Relaxed structures from a DFT study of gaseous W(CO)4(NCMe); name: (acetonitrile)tetracarbonyltungsten

They can include metastable forms and fragments. An ion may have rearranged or come apart. Learned potentials proposed many of the starting structures.

The neutral form of W(CO)4(NCMe) (6 C, 3 H, 1 N, 4 O and 1 W atoms, singlet), relaxed in ωB97X-D3(BJ):
15
pbc="F F F"
W 1.223 -0.11 -0.392
C 1.549 1.905 -0.221
O 1.769 3.031 -0.224
C 0.733 0.219 -2.231
O 0.415 0.42 -3.328
C 1.015 -2.108 -0.794
O 0.94 -3.207 -1.116
C 3.107 -0.276 -0.978
O 4.211 -0.376 -1.302
C -2.917 0.107 2.015
C -1.655 0.039 1.285
N -0.671 -0.012 0.696
H -3.749 -0.067 1.317
H -2.936 -0.664 2.798
H -3.031 1.099 2.475

The cation of W(CO)4(NCMe) (6 C, 3 H, 1 N, 4 O and 1 W atoms, charge +1, doublet), relaxed in ωB97X-D3(BJ):
15
pbc="F F F"
W -0.441 0.824 -0.879
C -1.832 -0.587 -1.49
O -2.579 -1.356 -1.86
C -1.322 2.23 -2.088
O -1.825 3.014 -2.737
C 0.729 0.322 -2.413
O 1.404 0.018 -3.279
C 0.952 2.224 -0.244
O 1.726 2.992 0.072
C 0.64 -1.896 2.877
C 0.31 -1.069 1.726
N 0.056 -0.418 0.816
H 1.699 -2.189 2.816
H 0.477 -1.316 3.798
H 0.006 -2.794 2.884

The anion of W(CO)4(NCMe) (6 C, 3 H, 1 N, 4 O and 1 W atoms, charge -1, doublet), relaxed in ωB97X-D3(BJ):
15
pbc="F F F"
W 1.251 -0.106 -0.482
C 1.65 1.811 0.062
O 1.898 2.91 0.371
C 0.596 0.301 -2.258
O 0.215 0.547 -3.342
C 1.037 -2.123 -0.609
O 0.933 -3.284 -0.686
C 3.077 -0.266 -1.217
O 4.155 -0.36 -1.659
C -2.891 0.116 1.882
C -1.633 0.056 1.142
N -0.632 0.003 0.572
H -3.65 -0.513 1.393
H -2.746 -0.244 2.913
H -3.26 1.151 1.919

The neutral form of W(CO)3(NCMe) (5 C, 3 H, 1 N, 3 O and 1 W atoms, singlet), relaxed in ωB97X-D3(BJ):
13
pbc="F F F"
W 0.542 1.36 -0.36
C -1.23 2.075 -0.273
O -2.311 2.502 -0.204
C 0.687 1.791 1.498
O 0.757 2.046 2.631
C 1.141 3.197 -0.714
O 1.494 4.28 -0.924
C -0.267 -3.361 -0.263
C 0.002 -1.928 -0.315
N 0.192 -0.795 -0.333
H -1.338 -3.539 -0.432
H 0.316 -3.878 -1.039
H 0.016 -3.751 0.726

The cation of W(CO)3(NCMe) (5 C, 3 H, 1 N, 3 O and 1 W atoms, charge +1, doublet), relaxed in ωB97X-D3(BJ):
13
pbc="F F F"
W -0.964 1.031 -0.553
C -2.103 2.621 -1.167
O -2.732 3.503 -1.503
C -0.69 1.972 1.134
O -0.495 2.521 2.118
C 0.621 2.068 -1.027
O 1.56 2.673 -1.271
C 1.003 -3.17 0.487
C 0.397 -1.889 0.163
N -0.07 -0.869 -0.085
H 1.932 -3.284 -0.093
H 1.236 -3.196 1.562
H 0.305 -3.982 0.236

The anion of W(CO)3(NCMe) (5 C, 3 H, 1 N, 3 O and 1 W atoms, charge -1, doublet), relaxed in ωB97X-D3(BJ):
13
pbc="F F F"
W 0.001 1.072 0.417
C -1.244 2.336 -0.308
O -2.032 3.083 -0.76
C 0.197 2.357 1.843
O 0.317 3.114 2.734
C 1.324 2.139 -0.487
O 2.153 2.754 -1.051
C -0.074 -3.217 -0.621
C -0.331 -2.192 0.456
N -0.264 -0.982 0.431
H -0.998 -3.784 -0.816
H 0.268 -2.739 -1.558
H 0.683 -3.94 -0.278
